Relaxed structures from a DFT study of these cases:
- an O vacancy near the interface of amorphous HfO2 on amorphous InGa3Zn2O8
- an O vacancy with added F near the interface of amorphous HfO2 on amorphous InGa3Zn2O8

They can include metastable forms and reference structures, such as a clean host or a free molecule. Learned potentials proposed many of the starting structures, and made any amorphous part.

A periodic cell (FGa30Hf40In10O159Zn20, charge +1), relaxed in r2SCAN:
260
Lattice="11 0 0 0 11 0 0 0 25.96" pbc="T T T"
O 6.265 8.402 0.017
Ga 0.863 4.837 0.197
O 0.626 1.328 0.384
Ga 1.809 9.37 0.564
O 4.517 5.737 0.748
O 4.274 10.989 0.67
O 0.454 8.136 0.876
O 3.438 8.454 0.917
Zn 4.788 1.884 0.99
O 10.287 5.846 0.954
In 9.742 2.441 1.093
O 7.724 9.956 1.311
Zn 7.305 0.849 1.702
O 1.835 5.528 1.672
O 7.186 5.859 1.716
Zn 7.082 7.978 1.779
In 9.812 9.798 1.815
O 1.088 10.391 1.967
Ga 1.426 1.305 2.119
Zn 5.71 4.573 2.064
Ga 4.505 9.773 2.093
O 3.175 2.036 2.174
O 6.24 2.631 2.156
Ga 0.524 6.798 2.273
O 0.615 3.053 2.361
O 9.014 7.777 2.357
O 9.363 0.857 2.461
Ga 8.901 5.645 2.539
In 3.483 6.764 2.462
O 8.947 3.748 2.577
Zn 2.632 3.846 2.69
O 5.794 0.06 2.95
O 5.245 8.08 2.858
O 1.74 7.869 3.159
O 4.243 4.883 3.376
O 3.385 10.175 3.515
Zn 7.565 2.915 3.622
O 10.605 5.834 3.567
Zn 4.094 1.027 3.693
Ga 1.543 9.677 3.744
Ga 0.146 4.089 3.844
O 10.321 9.656 3.989
O 1.192 0.796 4.075
O 8.2 6.061 4.322
Ga 6.774 10.662 4.433
In 10.102 0.809 4.486
In 9.071 7.969 4.503
O 1.876 4.263 4.579
Ga 5.465 7.881 4.708
O 7.11 8.903 4.71
O 8.039 0.992 4.915
O 3.506 6.883 4.862
O 10.259 2.995 5.03
Ga 3.462 5.029 5.145
O 3.719 2.078 5.202
O 6.69 3.58 5.158
Ga 7.254 5.232 5.611
O 1.623 9.297 5.597
O 5.923 6.47 5.761
O 5.846 0.311 5.894
In 1.919 1.438 5.962
Ga 2.774 8.01 6.092
Zn 5.099 2.947 6.154
O 4.576 8.721 6.32
O 9.758 7.944 6.467
O 10.855 0.383 6.565
Ga 7.414 1.172 6.713
Zn 0.017 9.374 6.664
Ga 10.422 3.497 6.779
O 4.048 4.527 6.837
Ga 4.708 10.442 7.011
O 3.015 0.112 7.301
O 1.053 2.784 7.311
O 10.518 5.217 7.376
O 7.933 5.293 7.367
Zn 5.727 7.346 7.424
O 9.061 2.425 7.522
O 6.3 2.358 7.585
Ga 9.132 6.723 7.678
O 2.085 7.36 7.674
O 8.3 10.851 7.756
Ga 9.902 0.779 8.115
Zn 1.115 5.729 8.122
O 7.46 7.804 8.27
O 5.729 10.493 8.525
In 7.673 3.627 8.707
O 0.452 9.734 8.658
Ga 4.214 4.624 8.754
O 4.599 6.662 8.845
Ga 2.228 10.377 8.793
Ga 7.331 9.585 8.85
Zn 1.776 2.629 9.015
O 3.773 2.83 9.142
Zn 5.433 1.517 9.172
O 10.164 7.028 9.314
Ga 2.932 7.375 9.386
O 2.445 5.413 9.548
O 3.468 9.19 9.453
O 5.98 4.595 9.587
O 1.961 0.758 9.93
O 10.02 1.145 9.92
Ga 0.01 8.568 10.007
O 7.186 1.993 10.074
In 6.3 6.599 10.166
O 8.525 9.957 10.395
O 8.833 4.164 10.509
O 6.274 8.787 10.465
Ga 9.568 5.861 10.724
O 1.542 7.742 10.661
Ga 4.736 9.852 10.723
O 4.779 0.661 10.76
Ga 8.373 0.802 10.821
O 1.194 3.131 10.774
Zn 0.475 0.368 11.034
O 8.159 6.93 11.105
In 3.29 1.984 11.223
Ga 1.893 4.813 11.383
Zn 7.292 3.273 11.631
Ga 7.812 8.723 11.615
O 3.566 4.008 11.704
O 0.012 5.293 11.671
O 0.022 9.488 11.724
O 5.21 6.585 11.933
In 10.332 3.049 12.006
O 8.459 1.784 12.412
O 4.305 9.195 12.361
F 6.878 10.837 12.414
Ga 1.173 7.951 12.53
Ga 4.82 4.96 12.55
O 0.074 1.171 12.745
O 2.111 6.243 12.849
O 2.886 0.922 12.964
O 6.269 3.938 13.028
Zn 5.649 8.047 13.206
O 7.576 8.382 13.348
O 1.239 3.619 13.372
O 10.572 7.348 13.369
Zn 10.386 10.384 13.414
Zn 3.437 10.173 13.663
O 9.665 4.125 13.762
Hf 0.236 5.434 13.869
Hf 1.572 1.843 14.135
O 2.064 8.552 14.091
Hf 7.284 0.807 14.175
O 4.315 5.199 14.375
Zn 8.952 7.537 14.502
O 8.886 10.687 14.621
Hf 3.166 6.869 14.732
O 5.644 1.978 14.816
O 4.905 7.908 14.978
O 0.495 10.733 15.019
Hf 5.698 3.97 15.12
O 8.409 2.133 15.342
O 6.086 10.574 15.324
O 1.647 5.611 15.368
O 3 2.389 15.543
O 3.236 10.527 15.535
O 7.285 5.045 15.611
O 10.06 5.902 15.576
O 0.373 2.12 15.772
Hf 9.087 4.077 15.802
Hf 9.893 0.812 16.077
O 7.967 7.91 16.106
Hf 4.533 0.909 16.201
Hf 1.511 9.413 16.181
Hf 6.146 8.818 16.451
O 2.675 7.636 16.612
O 10.96 8.052 16.705
O 10.925 4.078 17.046
O 5.367 3.942 17.087
Hf 0.66 6.152 17.08
Hf 1.787 2.948 17.173
O 10.098 10.348 17.465
O 5.932 1.188 17.641
O 5.467 7.159 17.571
O 8.41 4.237 17.719
Hf 6.817 5.582 17.845
Hf 9.113 8.459 17.751
O 3.462 1.833 17.926
O 9.489 1.797 17.86
O 7.458 9.648 17.924
O 4.887 9.713 17.887
O 2.102 10.074 17.907
O 2.154 4.79 18.017
Hf 3.656 8.055 18.449
O 1 1.745 18.583
O 8.218 6.817 18.672
Hf 5.249 2.806 18.843
Hf 10.027 3.615 18.903
O 10.728 5.735 18.904
O 1.64 7.488 18.999
Hf 10.069 0.398 19.231
Hf 6.405 10.925 19.239
Hf 2.655 0.461 19.355
O 6.076 4.723 19.47
O 10.12 8.414 19.544
O 3.823 6.423 19.675
O 6.902 2.066 19.816
Hf 1.765 5.594 19.931
O 4.614 0.911 20.011
O 3.248 9.403 20.093
O 8.36 10.782 20.111
O 0.752 10.761 20.199
O 0.706 3.876 20.323
O 8.839 4.507 20.273
O 9.838 2.054 20.446
O 4.151 3.425 20.453
Hf 9.448 6.479 20.456
Hf 0.944 8.744 20.526
O 6.125 9.728 20.932
O 2.343 1.58 21.143
Hf 4.723 5.307 21.204
Hf 7.585 3.248 21.293
O 0.392 6.763 21.277
O 8.034 7.666 21.313
Hf 0.532 2.262 21.528
O 2.642 5.569 21.755
Hf 8.093 9.612 21.807
Hf 4.359 9.031 21.878
O 10.254 9.427 21.942
Hf 4.189 1.996 22.021
O 6.623 4.892 22.008
O 5.273 7.166 22.025
O 2.274 8.417 22.148
O 6.206 2.133 22.515
O 9.126 5.713 22.489
O 4.219 10.95 22.531
O 8.694 2.793 22.929
O 4.23 3.965 22.919
Hf 7.224 6.67 22.957
O 0.471 3.456 23.121
Hf 1.626 6.745 23.088
O 0.416 0.919 23.235
O 7.161 8.708 23.478
O 8.657 10.751 23.478
Hf 10.652 10.135 23.741
Hf 9.664 4.353 23.855
O 3.166 1.708 24.023
O 0.35 8.197 23.99
O 4.259 8.913 24.023
Hf 7.099 2.202 24.408
O 3.094 6.346 24.42
O 0.301 5.778 24.513
O 5.787 5.96 24.48
Hf 3.922 10.853 24.567
O 6.071 0.311 24.704
Hf 1.265 2.163 24.666
Hf 4.135 4.473 24.801
O 8.45 6.64 24.751
O 8.024 3.949 25.034
O 1.92 10.301 24.963
Hf 7.492 9.942 25.14
O 5.426 3.003 25.417
Hf 10.187 7.349 25.398
Hf 4.625 7.451 25.363
O 10.668 3.491 25.523
O 2.323 3.809 25.484
O 9.592 9.414 25.485
Zn 7.214 5.495 25.813
O 8.213 1.305 25.891

A periodic cell (FGa30Hf40In10O159Zn20, net moment 1 μB), relaxed in r2SCAN:
260
Lattice="11 0 0 0 11 0 0 0 25.96" pbc="T T T"
Ga 0.86 4.837 0.197
O 0.627 1.324 0.367
Ga 1.814 9.343 0.544
O 4.515 5.729 0.72
O 4.28 10.979 0.653
O 0.549 8.027 0.801
O 10.268 5.819 0.949
O 3.453 8.448 0.901
Zn 4.769 1.88 0.984
In 9.728 2.43 1.084
O 7.688 9.957 1.317
Zn 7.279 0.846 1.718
O 1.831 5.496 1.679
O 7.175 5.855 1.704
Zn 7.08 7.962 1.782
In 9.781 9.81 1.824
O 1.033 10.352 1.922
Ga 1.399 1.283 2.12
O 6.223 2.604 2.132
Zn 5.72 4.559 2.09
Ga 4.501 9.761 2.086
O 3.154 2.017 2.165
Ga 0.507 6.766 2.267
O 9.039 7.776 2.312
O 0.584 3.027 2.371
O 9.334 0.854 2.462
O 8.889 3.71 2.545
Ga 8.893 5.594 2.518
In 3.467 6.754 2.456
Zn 2.63 3.827 2.693
O 5.231 8.064 2.845
O 5.765 0.043 2.983
O 1.709 7.847 3.151
O 4.241 4.884 3.365
O 3.338 10.152 3.466
Zn 7.561 2.837 3.626
O 10.587 5.79 3.558
Zn 4.051 0.997 3.691
Ga 1.499 9.654 3.723
Ga 0.163 4.059 3.881
O 1.176 0.751 4.047
O 10.315 9.629 3.975
O 8.167 6.042 4.271
In 10.087 0.789 4.494
In 9.066 7.936 4.477
Ga 6.746 10.635 4.467
O 1.898 4.25 4.56
Ga 5.454 7.864 4.699
O 7.105 8.867 4.677
O 8.02 0.964 4.93
O 3.469 6.879 4.864
O 10.228 2.963 5.027
O 6.608 3.541 5.093
Ga 3.47 5.029 5.154
O 3.698 1.956 5.256
Ga 7.215 5.176 5.537
O 1.628 9.315 5.588
O 5.888 6.417 5.709
O 5.89 0.207 5.996
In 1.913 1.24 6.005
Ga 2.758 8.01 6.109
Zn 5.076 2.88 6.161
O 4.574 8.675 6.335
O 9.736 7.889 6.448
O 10.822 0.315 6.537
Zn 0.013 9.307 6.66
Ga 7.47 1.091 6.767
Ga 10.44 3.383 6.799
O 4.073 4.501 6.834
Ga 4.739 10.36 7.115
O 1.06 2.653 7.307
O 10.515 5.13 7.316
O 7.92 5.189 7.272
O 3.037 0.014 7.395
Zn 5.664 7.233 7.397
O 6.313 2.298 7.575
O 9.093 2.29 7.575
Ga 9.119 6.606 7.612
O 2.03 7.419 7.699
O 8.321 10.744 7.819
Ga 9.961 0.606 8.199
Zn 0.954 5.853 8.231
O 7.407 7.641 8.25
O 5.758 10.367 8.643
In 7.688 3.59 8.656
O 0.374 9.825 8.66
Ga 4.196 4.635 8.755
O 4.54 6.633 8.861
Ga 7.432 9.417 8.862
Ga 2.195 10.328 8.887
Zn 1.76 2.632 9.019
O 3.763 2.843 9.148
Zn 5.436 1.524 9.166
O 10.188 6.916 9.218
Ga 2.847 7.378 9.432
O 6.001 4.576 9.594
O 2.372 5.451 9.589
O 3.458 9.161 9.568
O 1.963 0.761 9.974
Ga 10.738 8.691 10.021
O 9.941 0.988 10.052
O 7.159 2.033 10.09
In 6.29 6.597 10.143
O 8.941 9.363 10.222
O 8.9 4.08 10.457
O 6.446 8.791 10.506
Ga 9.603 5.796 10.623
O 1.346 7.83 10.6
Ga 4.869 9.875 10.655
O 4.85 0.699 10.793
O 1.176 3.127 10.783
Ga 8.328 0.943 10.95
Zn 0.53 0.444 11.169
In 3.324 2.002 11.206
O 8.137 6.699 11.17
Ga 1.876 4.814 11.404
Zn 7.228 3.455 11.549
Ga 8.008 8.529 11.607
O 3.571 4.037 11.695
O 0.003 5.309 11.685
O 5.155 6.676 11.898
O 0.114 9.616 11.87
In 10.304 3.126 12.02
F 7.401 10.752 12.172
O 4.509 9.365 12.376
O 8.341 1.989 12.507
Ga 4.781 5.053 12.534
Ga 1.156 8.048 12.489
O 0.005 1.296 12.844
O 2.119 6.336 12.821
O 2.83 0.96 12.943
O 6.263 4.077 13.01
Zn 5.721 8.102 13.19
O 7.652 8.347 13.344
O 1.307 3.738 13.358
O 10.585 7.414 13.376
Zn 10.397 10.41 13.477
Zn 3.465 10.232 13.626
O 9.716 4.178 13.809
Hf 0.253 5.526 13.863
Hf 1.587 1.965 14.117
O 2.111 8.632 14.06
Hf 7.365 0.928 14.16
O 4.299 5.259 14.37
Zn 8.971 7.535 14.543
Hf 3.185 6.946 14.703
O 8.892 10.755 14.658
O 5.686 2.057 14.77
O 4.938 7.96 14.961
Hf 5.715 4.052 15.085
O 0.489 10.763 15.078
O 6.116 10.645 15.286
O 8.422 2.183 15.373
O 1.656 5.704 15.359
O 3.034 2.465 15.528
O 3.28 10.593 15.521
O 7.304 5.113 15.607
O 10.066 5.982 15.597
O 0.411 2.168 15.774
Hf 9.115 4.148 15.81
Hf 9.925 0.858 16.102
O 7.967 7.965 16.123
Hf 4.57 0.986 16.16
Hf 1.569 9.465 16.162
Hf 6.156 8.888 16.434
O 2.712 7.686 16.603
O 10.989 8.124 16.713
O 10.945 4.135 17.036
O 5.392 3.971 17.061
Hf 0.687 6.225 17.084
Hf 1.814 2.998 17.17
O 10.071 10.403 17.498
O 5.943 1.22 17.631
O 5.48 7.205 17.559
O 8.423 4.284 17.717
Hf 6.828 5.633 17.832
Hf 9.123 8.509 17.754
O 9.512 1.85 17.878
O 3.481 1.879 17.912
O 4.906 9.743 17.901
O 7.462 9.692 17.934
O 2.123 10.127 17.897
O 2.174 4.838 18.011
Hf 3.68 8.088 18.443
O 1.022 1.798 18.582
O 8.229 6.858 18.67
Hf 5.268 2.848 18.826
Hf 10.045 3.66 18.896
O 10.741 5.775 18.896
O 1.651 7.522 18.98
Hf 6.407 10.956 19.243
Hf 10.069 0.44 19.255
Hf 2.663 0.507 19.342
O 6.065 4.774 19.445
O 10.133 8.447 19.546
O 3.833 6.465 19.682
O 6.914 2.1 19.805
Hf 1.777 5.632 19.926
O 4.621 0.94 20.004
O 3.247 9.43 20.091
O 8.363 10.819 20.128
O 0.764 10.795 20.185
O 0.715 3.917 20.318
O 8.837 4.537 20.25
O 4.168 3.449 20.44
Hf 9.461 6.505 20.446
O 9.838 2.102 20.464
Hf 0.959 8.778 20.521
O 6.136 9.753 20.942
O 2.348 1.621 21.14
Hf 4.735 5.325 21.197
Hf 7.619 3.258 21.294
O 0.407 6.794 21.262
O 8.048 7.688 21.306
Hf 0.541 2.31 21.537
O 2.651 5.588 21.749
Hf 8.109 9.63 21.814
Hf 4.362 9.045 21.871
O 10.27 9.47 21.934
Hf 4.199 2.015 22.014
O 6.638 4.898 21.99
O 5.295 7.183 22.017
O 2.279 8.435 22.15
O 6.22 2.139 22.498
O 9.143 5.715 22.453
O 4.209 10.963 22.516
O 8.697 2.82 22.948
O 4.239 3.978 22.908
Hf 7.243 6.673 22.944
O 0.464 3.49 23.127
Hf 1.625 6.756 23.085
O 0.421 0.938 23.224
O 7.221 8.698 23.495
O 8.674 10.762 23.491
Hf 10.666 10.15 23.747
Hf 9.638 4.398 23.89
O 3.161 1.714 24.017
O 0.31 8.193 23.958
O 4.281 8.921 24.01
Hf 7.098 2.191 24.404
O 3.103 6.361 24.4
O 0.31 5.785 24.518
O 5.798 5.959 24.457
Hf 3.914 10.858 24.556
O 6.061 0.301 24.672
Hf 1.259 2.182 24.66
O 8.489 6.525 24.72
Hf 4.138 4.479 24.8
O 1.912 10.278 24.938
O 8.022 3.911 25.078
Hf 7.495 9.963 25.154
O 5.416 2.991 25.395
Hf 10.185 7.352 25.401
Hf 4.639 7.452 25.354
O 10.666 3.489 25.521
O 2.324 3.82 25.472
O 9.602 9.406 25.508
Zn 7.188 5.471 25.81
O 8.201 1.255 25.872
O 6.296 8.38 25.956

A periodic cell (FGa30Hf40In10O159Zn20, charge +1), relaxed in r2SCAN:
260
Lattice="11 0 0 0 11 0 0 0 25.96" pbc="T T T"
O 6.269 8.394 0.003
Ga 0.856 4.841 0.184
O 0.62 1.326 0.374
Ga 1.8 9.355 0.544
O 4.506 5.733 0.728
O 4.277 10.978 0.66
O 0.49 8.08 0.84
O 10.266 5.831 0.945
O 3.432 8.447 0.905
Zn 4.764 1.878 0.974
In 9.733 2.423 1.083
O 7.694 9.951 1.315
Zn 7.278 0.838 1.711
O 1.82 5.503 1.672
O 7.169 5.847 1.701
Zn 7.069 7.958 1.77
In 9.786 9.793 1.814
O 1.046 10.365 1.939
Ga 1.403 1.284 2.121
O 6.212 2.606 2.134
Zn 5.696 4.561 2.057
Ga 4.494 9.757 2.085
O 3.155 2.016 2.171
Ga 0.501 6.77 2.266
O 9.012 7.765 2.329
O 0.588 3.022 2.38
In 3.461 6.75 2.447
O 9.335 0.844 2.464
O 8.902 3.714 2.546
Ga 8.889 5.602 2.511
Zn 2.614 3.829 2.688
O 5.223 8.059 2.849
O 5.772 0.039 2.984
O 1.71 7.841 3.157
O 4.231 4.876 3.366
O 3.348 10.149 3.482
Zn 7.544 2.87 3.599
O 10.583 5.792 3.558
Zn 4.058 0.999 3.684
Ga 1.508 9.649 3.723
Ga 0.149 4.059 3.877
O 10.308 9.617 3.979
O 1.171 0.745 4.064
O 8.17 6.025 4.282
In 10.082 0.778 4.485
In 9.053 7.927 4.477
Ga 6.743 10.618 4.466
O 1.884 4.245 4.569
Ga 5.443 7.846 4.697
O 7.092 8.852 4.697
O 8.026 0.924 4.948
O 3.47 6.871 4.866
O 10.224 2.95 5.025
O 6.627 3.515 5.111
Ga 3.46 5.019 5.148
O 3.696 1.948 5.258
Ga 7.213 5.162 5.539
O 1.627 9.31 5.591
O 5.883 6.398 5.707
O 5.877 0.197 5.991
In 1.912 1.23 6
Ga 2.752 8 6.104
Zn 5.073 2.871 6.156
O 4.567 8.66 6.34
O 9.73 7.873 6.449
O 10.81 0.298 6.54
Zn 0.006 9.293 6.645
Ga 7.456 1.072 6.763
Ga 10.435 3.364 6.793
O 4.069 4.492 6.828
Ga 4.732 10.346 7.11
O 1.048 2.623 7.308
O 10.514 5.106 7.319
O 7.924 5.171 7.274
O 3.033 0.004 7.391
Zn 5.654 7.215 7.391
O 6.307 2.282 7.574
O 9.087 2.276 7.575
Ga 9.116 6.589 7.608
O 2.023 7.403 7.691
O 8.305 10.728 7.819
Ga 9.944 0.586 8.187
Zn 0.947 5.84 8.229
O 7.399 7.619 8.235
O 0.374 9.803 8.649
O 5.752 10.348 8.638
In 7.681 3.574 8.651
Ga 4.189 4.629 8.747
O 4.532 6.625 8.857
Ga 7.426 9.39 8.851
Ga 2.189 10.316 8.88
Zn 1.759 2.628 9.014
O 3.757 2.84 9.143
Zn 5.425 1.527 9.165
O 10.186 6.89 9.209
Ga 2.838 7.367 9.424
O 5.997 4.573 9.568
O 2.368 5.44 9.579
O 3.448 9.149 9.562
O 1.948 0.753 9.956
O 9.931 0.951 10.033
Ga 10.736 8.672 10.009
O 7.149 2.033 10.086
In 6.276 6.586 10.143
O 8.943 9.308 10.183
O 8.893 4.068 10.442
O 6.444 8.777 10.489
Ga 9.594 5.783 10.623
O 1.337 7.812 10.589
Ga 4.869 9.868 10.639
O 4.831 0.694 10.776
O 1.17 3.12 10.771
Ga 8.338 0.973 10.946
Zn 0.531 0.423 11.16
In 3.304 1.992 11.21
O 8.125 6.684 11.155
Ga 1.869 4.803 11.401
Zn 7.231 3.466 11.551
Ga 8.007 8.522 11.592
O 3.562 4.025 11.691
O 10.994 5.294 11.676
O 5.132 6.67 11.887
O 0.096 9.594 11.855
In 10.311 3.13 12.041
F 7.477 10.72 12.103
O 4.534 9.373 12.366
O 8.324 1.997 12.506
Ga 4.76 5.049 12.539
Ga 1.144 8.027 12.482
O 10.968 1.274 12.809
O 2.109 6.311 12.809
O 2.787 0.924 12.916
O 6.253 4.086 12.996
Zn 5.721 8.09 13.184
O 7.653 8.334 13.328
O 1.27 3.696 13.352
O 10.574 7.393 13.36
Zn 10.39 10.395 13.471
Zn 3.465 10.215 13.615
O 9.691 4.185 13.803
Hf 0.249 5.511 13.866
O 2.104 8.62 14.037
Hf 1.551 1.911 14.125
Hf 7.355 0.931 14.164
O 4.297 5.255 14.372
Zn 8.959 7.506 14.54
O 8.893 10.758 14.646
Hf 3.18 6.944 14.704
O 5.666 2.059 14.761
O 4.934 7.956 14.949
O 0.518 10.812 15.049
Hf 5.727 4.055 15.083
O 6.114 10.646 15.271
O 8.39 2.179 15.376
O 1.653 5.695 15.358
O 2.991 2.425 15.517
O 3.282 10.572 15.507
O 7.316 5.111 15.603
O 10.066 5.973 15.593
O 0.347 2.213 15.753
Hf 9.124 4.135 15.822
Hf 9.91 0.864 16.099
O 7.962 7.961 16.116
Hf 4.558 0.979 16.156
Hf 1.558 9.474 16.158
Hf 6.152 8.889 16.428
O 2.704 7.696 16.591
O 10.983 8.126 16.694
O 5.386 3.981 17.05
O 10.944 4.148 17.052
Hf 0.686 6.23 17.087
Hf 1.798 3.005 17.161
O 10.093 10.403 17.48
O 5.937 1.228 17.618
O 5.475 7.213 17.552
O 8.42 4.288 17.72
Hf 9.12 8.513 17.745
Hf 6.828 5.641 17.828
O 3.476 1.889 17.903
O 9.498 1.852 17.871
O 7.466 9.706 17.913
O 4.903 9.753 17.886
O 2.12 10.132 17.885
O 2.175 4.841 18.008
Hf 3.675 8.095 18.438
O 1.015 1.798 18.561
O 8.227 6.866 18.667
Hf 5.261 2.855 18.816
Hf 10.04 3.664 18.905
O 10.739 5.782 18.9
O 1.646 7.525 18.969
Hf 10.063 0.439 19.246
Hf 6.403 10.964 19.23
Hf 2.661 0.513 19.334
O 6.064 4.78 19.439
O 10.129 8.456 19.537
O 3.829 6.473 19.676
O 6.907 2.106 19.797
Hf 1.773 5.634 19.924
O 4.617 0.945 19.994
O 3.243 9.437 20.08
O 8.357 10.822 20.118
O 0.76 10.801 20.179
O 0.715 3.916 20.317
O 8.839 4.544 20.262
O 4.167 3.453 20.436
Hf 9.456 6.515 20.448
O 9.841 2.1 20.453
Hf 0.955 8.784 20.513
O 6.128 9.757 20.925
O 2.347 1.62 21.132
Hf 4.731 5.333 21.19
Hf 7.604 3.265 21.289
O 0.402 6.801 21.261
O 8.041 7.694 21.308
Hf 0.54 2.303 21.532
O 2.648 5.595 21.746
Hf 8.093 9.638 21.806
Hf 4.358 9.051 21.864
O 10.26 9.47 21.93
Hf 4.197 2.019 22.006
O 6.631 4.907 21.988
O 5.285 7.189 22.016
O 2.275 8.443 22.141
O 6.216 2.145 22.499
O 9.136 5.73 22.472
O 4.213 10.968 22.516
O 8.699 2.814 22.931
O 4.233 3.979 22.902
Hf 7.231 6.684 22.946
O 0.47 3.484 23.125
Hf 1.622 6.766 23.078
O 0.418 0.938 23.223
O 7.184 8.716 23.482
O 8.659 10.768 23.485
Hf 10.652 10.154 23.739
Hf 9.649 4.381 23.867
O 3.162 1.719 24.017
O 0.323 8.206 23.968
O 4.265 8.924 24.008
Hf 7.097 2.2 24.401
O 3.09 6.358 24.405
O 0.302 5.79 24.511
O 5.783 5.965 24.461
Hf 3.916 10.862 24.554
O 6.059 0.313 24.684
Hf 1.26 2.175 24.661
O 8.458 6.595 24.736
Hf 4.131 4.479 24.79
O 1.912 10.297 24.948
O 8.019 3.934 25.047
Hf 7.486 9.957 25.145
Hf 4.622 7.456 25.348
O 5.416 3.002 25.401
Hf 10.18 7.356 25.391
O 10.662 3.491 25.52
O 2.32 3.817 25.474
O 9.59 9.416 25.496
Zn 7.191 5.485 25.8
O 8.198 1.28 25.883
